Relaxed structures: P63/mmc BN(0001) on F-43m InSb(110)

11 cells of BN(0001) on 2 of InSb(110), with [5-4-10] along [001]; the film is strained by +3.8% and −2.7% in the plane and +0.7% along its normal. The learned potential PET-MAD placed the film on the substrate, for up to three pairs of terminations. DFT then relaxed up to 6 Å on each side of the interface, with the rest of the substrate held and the rest of the film rigid, and the same atoms of each slab alone.

The interface (66 B, 20 In, 66 N and 20 Sb atoms), relaxed in r2SCAN+rVV10:
172
Lattice="0 6.5275 0 -9.2313 0 0 0 0 56" pbc="T T F"
Sb -4.616 5.098 7.228
Sb 0 5.098 7.228
In -6.927 3.734 8.045
In -2.311 3.734 8.045
In -9.225 6.472 9.729
In -4.609 6.472 9.729
Sb -6.917 1.583 9.823
Sb -2.302 1.583 9.823
In -6.923 3.264 12.098
In -2.308 3.264 12.098
Sb -4.616 4.896 12.098
Sb 0 4.896 12.098
In -4.616 0 14.405
In 0 0 14.405
Sb -6.923 1.632 14.405
Sb -2.308 1.632 14.405
In -6.923 3.264 16.713
In -2.308 3.264 16.713
Sb -4.616 4.896 16.713
Sb 0 4.896 16.713
In -4.616 0 19.021
In 0 0 19.021
Sb -6.923 1.632 19.021
Sb -2.308 1.632 19.021
In -6.923 3.264 21.329
In -2.308 3.264 21.329
Sb -4.616 4.896 21.329
Sb 0 4.896 21.329
In -4.616 0 23.637
In 0 0 23.637
Sb -6.923 1.632 23.637
Sb -2.308 1.632 23.637
Sb -4.628 4.847 25.924
Sb -0.011 4.849 25.926
In -6.935 3.19 26.029
In -2.319 3.194 26.023
In -4.634 0.453 27.741
In -0.02 0.455 27.745
Sb -6.941 1.85 28.541
Sb -2.329 1.856 28.534
N -0.237 0.232 32.064
B -5.549 0.446 32.081
N -6.951 0.824 32.098
B -3.03 1.04 32.094
N -4.433 1.418 32.088
B -0.513 1.634 32.099
N -1.915 2.011 32.126
B -7.227 2.227 32.095
N -8.63 2.605 32.096
B -4.71 2.82 32.087
N -6.111 3.199 32.095
B -2.192 3.412 32.089
N -3.594 3.791 32.076
B -8.905 4.006 32.073
N -1.077 4.385 32.066
B -6.388 4.599 32.068
N -7.79 4.979 32.059
B -3.869 5.192 32.064
N -5.272 5.572 32.053
B -1.353 5.786 32.064
N -2.755 6.166 32.067
B -8.065 6.38 32.074
B -0.242 0.326 35.379
N -5.554 0.541 35.378
B -6.956 0.92 35.379
N -3.036 1.134 35.38
B -4.438 1.513 35.38
N -0.518 1.728 35.38
B -1.921 2.106 35.379
N -7.232 2.321 35.38
B -8.634 2.7 35.379
N -4.714 2.914 35.379
B -6.117 3.293 35.378
N -2.197 3.508 35.379
B -3.599 3.887 35.378
N -8.911 4.101 35.377
B -1.082 4.48 35.377
N -6.393 4.695 35.376
B -7.795 5.073 35.377
N -3.875 5.288 35.376
B -5.278 5.667 35.377
N -1.357 5.882 35.376
B -2.76 6.26 35.378
N -8.071 6.475 35.377
N -0.259 0.227 38.653
B -5.57 0.442 38.654
N -6.973 0.821 38.653
B -3.053 1.035 38.654
N -4.455 1.414 38.653
B -0.535 1.629 38.654
N -1.937 2.008 38.653
B -7.249 2.222 38.654
N -8.651 2.601 38.653
B -4.731 2.816 38.654
N -6.133 3.195 38.653
B -2.214 3.409 38.654
N -3.616 3.788 38.653
B -8.927 4.003 38.654
N -1.098 4.381 38.653
B -6.41 4.596 38.654
N -7.812 4.975 38.653
B -3.892 5.189 38.654
N -5.294 5.568 38.653
B -1.374 5.783 38.654
N -2.777 6.162 38.653
B -8.088 6.376 38.654
B -0.26 0.235 41.912
N -5.571 0.45 41.912
B -6.973 0.829 41.912
N -3.054 1.043 41.912
B -4.456 1.422 41.912
N -0.536 1.636 41.912
B -1.938 2.015 41.912
N -7.25 2.23 41.912
B -8.652 2.609 41.912
N -4.732 2.823 41.912
B -6.134 3.202 41.912
N -2.214 3.417 41.912
B -3.616 3.796 41.912
N -8.928 4.01 41.912
B -1.099 4.389 41.912
N -6.41 4.604 41.912
B -7.812 4.982 41.912
N -3.893 5.197 41.912
B -5.295 5.576 41.912
N -1.375 5.79 41.912
B -2.777 6.169 41.912
N -8.089 6.384 41.912
N -0.272 0.191 45.286
B -5.583 0.405 45.287
N -6.986 0.784 45.286
B -3.065 0.998 45.287
N -4.468 1.377 45.286
B -0.547 1.592 45.287
N -1.95 1.971 45.286
B -7.261 2.185 45.287
N -8.664 2.564 45.286
B -4.744 2.779 45.287
N -6.146 3.158 45.286
B -2.226 3.372 45.287
N -3.629 3.751 45.286
B -8.94 3.966 45.287
N -1.111 4.345 45.286
B -6.422 4.559 45.287
N -7.825 4.938 45.286
B -3.904 5.152 45.287
N -5.307 5.531 45.286
B -1.387 5.746 45.287
N -2.79 6.125 45.286
B -8.1 6.339 45.287
B -0.243 0.254 48.633
N -5.555 0.468 48.633
B -6.957 0.847 48.633
N -3.037 1.061 48.633
B -4.439 1.441 48.633
N -0.52 1.655 48.633
B -1.922 2.034 48.633
N -7.233 2.248 48.633
B -8.636 2.628 48.633
N -4.716 2.842 48.633
B -6.118 3.221 48.633
N -2.198 3.435 48.633
B -3.6 3.814 48.633
N -8.912 4.028 48.633
B -1.083 4.408 48.633
N -6.394 4.622 48.633
B -7.796 5.001 48.633
N -3.877 5.215 48.633
B -5.279 5.595 48.633
N -1.359 5.809 48.633
B -2.761 6.188 48.633
N -8.072 6.402 48.633

The strained slab of P63/mmc BN(0001) alone (66 B and 66 N atoms), relaxed in r2SCAN+rVV10:
132
Lattice="0 6.5275 0 -9.2313 0 0 0 0 30.24" pbc="T T F"
N -0.288 0.289 6.77
B -5.599 0.503 6.769
N -7.002 0.882 6.77
B -3.082 1.096 6.77
N -4.484 1.475 6.77
B -0.564 1.689 6.77
N -1.967 2.069 6.77
B -7.278 2.283 6.77
N -8.68 2.662 6.77
B -4.76 2.876 6.77
N -6.163 3.255 6.77
B -2.243 3.47 6.77
N -3.645 3.849 6.77
B -8.956 4.063 6.77
N -1.127 4.442 6.77
B -6.438 4.656 6.77
N -7.841 5.036 6.77
B -3.921 5.25 6.77
N -5.323 5.629 6.77
B -1.403 5.843 6.77
N -2.806 6.223 6.77
B -8.117 6.437 6.77
B -0.271 0.345 10.118
N -5.582 0.559 10.117
B -6.984 0.938 10.117
N -3.064 1.153 10.117
B -4.467 1.532 10.118
N -0.546 1.746 10.117
B -1.949 2.125 10.118
N -7.26 2.34 10.117
B -8.662 2.719 10.116
N -4.742 2.933 10.117
B -6.145 3.312 10.117
N -2.225 3.527 10.117
B -3.627 3.905 10.118
N -8.938 4.12 10.117
B -1.11 4.499 10.117
N -6.421 4.713 10.117
B -7.823 5.092 10.118
N -3.903 5.307 10.117
B -5.306 5.685 10.117
N -1.385 5.9 10.117
B -2.788 6.279 10.116
N -8.1 6.494 10.117
N -0.281 0.331 13.491
B -5.593 0.546 13.492
N -6.995 0.924 13.491
B -3.075 1.139 13.492
N -4.477 1.518 13.491
B -0.557 1.732 13.492
N -1.96 2.111 13.491
B -7.271 2.326 13.492
N -8.673 2.705 13.491
B -4.753 2.919 13.492
N -6.156 3.298 13.491
B -2.236 3.513 13.492
N -3.638 3.891 13.491
B -8.95 4.106 13.492
N -1.12 4.485 13.491
B -6.432 4.699 13.492
N -7.834 5.078 13.491
B -3.914 5.293 13.492
N -5.316 5.672 13.491
B -1.397 5.886 13.492
N -2.799 6.265 13.491
B -8.11 6.48 13.492
B -0.282 0.339 16.75
N -5.593 0.553 16.75
B -6.995 0.932 16.75
N -3.076 1.147 16.75
B -4.478 1.526 16.75
N -0.558 1.74 16.75
B -1.96 2.119 16.75
N -7.272 2.333 16.75
B -8.674 2.712 16.75
N -4.754 2.927 16.75
B -6.156 3.306 16.75
N -2.237 3.52 16.75
B -3.639 3.899 16.75
N -8.95 4.114 16.75
B -1.121 4.493 16.75
N -6.433 4.707 16.75
B -7.835 5.086 16.75
N -3.915 5.301 16.75
B -5.317 5.68 16.75
N -1.397 5.894 16.75
B -2.8 6.273 16.75
N -8.111 6.487 16.75
N -0.294 0.294 20.124
B -5.605 0.509 20.125
N -7.008 0.888 20.124
B -3.087 1.102 20.125
N -4.49 1.481 20.124
B -0.57 1.696 20.125
N -1.973 2.074 20.124
B -7.283 2.289 20.125
N -8.686 2.668 20.124
B -4.766 2.882 20.125
N -6.169 3.261 20.124
B -2.248 3.476 20.125
N -3.651 3.855 20.124
B -8.962 4.069 20.125
N -1.133 4.448 20.124
B -6.444 4.663 20.125
N -7.847 5.042 20.124
B -3.927 5.256 20.125
N -5.33 5.635 20.124
B -1.409 5.849 20.125
N -2.812 6.228 20.124
B -8.123 6.443 20.125
B -0.266 0.358 23.47
N -5.577 0.572 23.471
B -6.979 0.951 23.47
N -3.059 1.165 23.471
B -4.462 1.544 23.47
N -0.542 1.758 23.471
B -1.944 2.138 23.47
N -7.255 2.352 23.471
B -8.658 2.731 23.47
N -4.738 2.945 23.471
B -6.14 3.325 23.47
N -2.22 3.539 23.471
B -3.622 3.918 23.47
N -8.934 4.132 23.471
B -1.105 4.511 23.47
N -6.416 4.725 23.471
B -7.819 5.105 23.47
N -3.899 5.319 23.471
B -5.301 5.698 23.47
N -1.381 5.912 23.471
B -2.783 6.292 23.47
N -8.095 6.506 23.471
